Relaxed crystal structures

Rb2PtCl2F4 (I4/mmm), relaxed in r2SCAN+rVV10:
{"group": "I4/mmm", "cell": {"a": 6.63, "c": 8.022}, "sites": [["Rb", "4d", 0, 0.5, 0.25], ["Pt", "2a", 0, 0, 0], ["Cl", "4e", 0, 0, 0.2875], ["F", "8h", 0.2084, 0.2084, 0]]}

Rb2PtCl4 (P4/mmm), relaxed in r2SCAN:
{"group": "P4/mmm", "cell": {"a": 7.2, "c": 4.397}, "sites": [["Rb", "2e", 0, 0.5, 0.5], ["Pt", "1a", 0, 0, 0], ["Cl", "4j", 0.2276, 0.2276, 0]]}

PtF4 (Fdd2), relaxed in r2SCAN+rVV10:
{"group": "Fdd2", "cell": {"a": 9.224, "b": 9.555, "c": 5.574}, "sites": [["Pt", "8a", 0, 0, 0], ["F", "16b", 0.1267, 0.165, -0.0142], ["F", "16b", 0.1218, -0.0834, 0.2287]]}

RbCl3 (P4/mmm), relaxed in r2SCAN+rVV10:
{"group": "P4/mmm", "cell": {"a": 4.219, "c": 7.686}, "sites": [["Rb", "1a", 0, 0, 0], ["Cl", "1d", 0.5, 0.5, 0.5], ["Cl", "2h", 0.5, 0.5, 0.2014]]}

RbCl3 (I4/mcm), relaxed in r2SCAN:
{"group": "I4/mcm", "cell": {"a": 7.799, "c": 8.304}, "sites": [["Rb", "4a", 0, 0, 0.25], ["Cl", "4d", 0, 0.5, 0], ["Cl", "8h", 0.2086, 0.7086, 0]]}

RbClF2 (I4/mcm), relaxed in r2SCAN+rVV10:
{"group": "I4/mcm", "cell": {"a": 6.64, "c": 7.197}, "sites": [["Rb", "4a", 0, 0, 0.25], ["Cl", "4d", 0, 0.5, 0], ["F", "8h", 0.1992, 0.6992, 0]]}

RbCl5 (Fmm2), relaxed in r2SCAN:
{"group": "Fmm2", "cell": {"a": 6.605, "b": 10.383, "c": 11.349}, "sites": [["Rb", "4a", 0, 0, 0], ["Cl", "4a", 0, 0, 0.4303], ["Cl", "8c", 0, 0.1804, 0.6141], ["Cl", "8c", 0, 0.1856, 0.2517]]}

RbCl5 (Fmm2), relaxed in r2SCAN+rVV10:
{"group": "Fmm2", "cell": {"a": 6.458, "b": 10.206, "c": 11.306}, "sites": [["Rb", "4a", 0, 0, 0], ["Cl", "4a", 0, 0, 0.4245], ["Cl", "8c", 0, 0.1783, 0.6118], ["Cl", "8c", 0, 0.1863, 0.2509]]}

RbCl3 (Pa-3), relaxed in r2SCAN+rVV10:
{"group": "Pa-3", "cell": {"a": 7.938}, "sites": [["Rb", "4a", 0, 0, 0], ["Cl", "4b", 0.5, 0.5, 0.5], ["Cl", "8c", 0.3319, 0.3319, 0.3319]]}
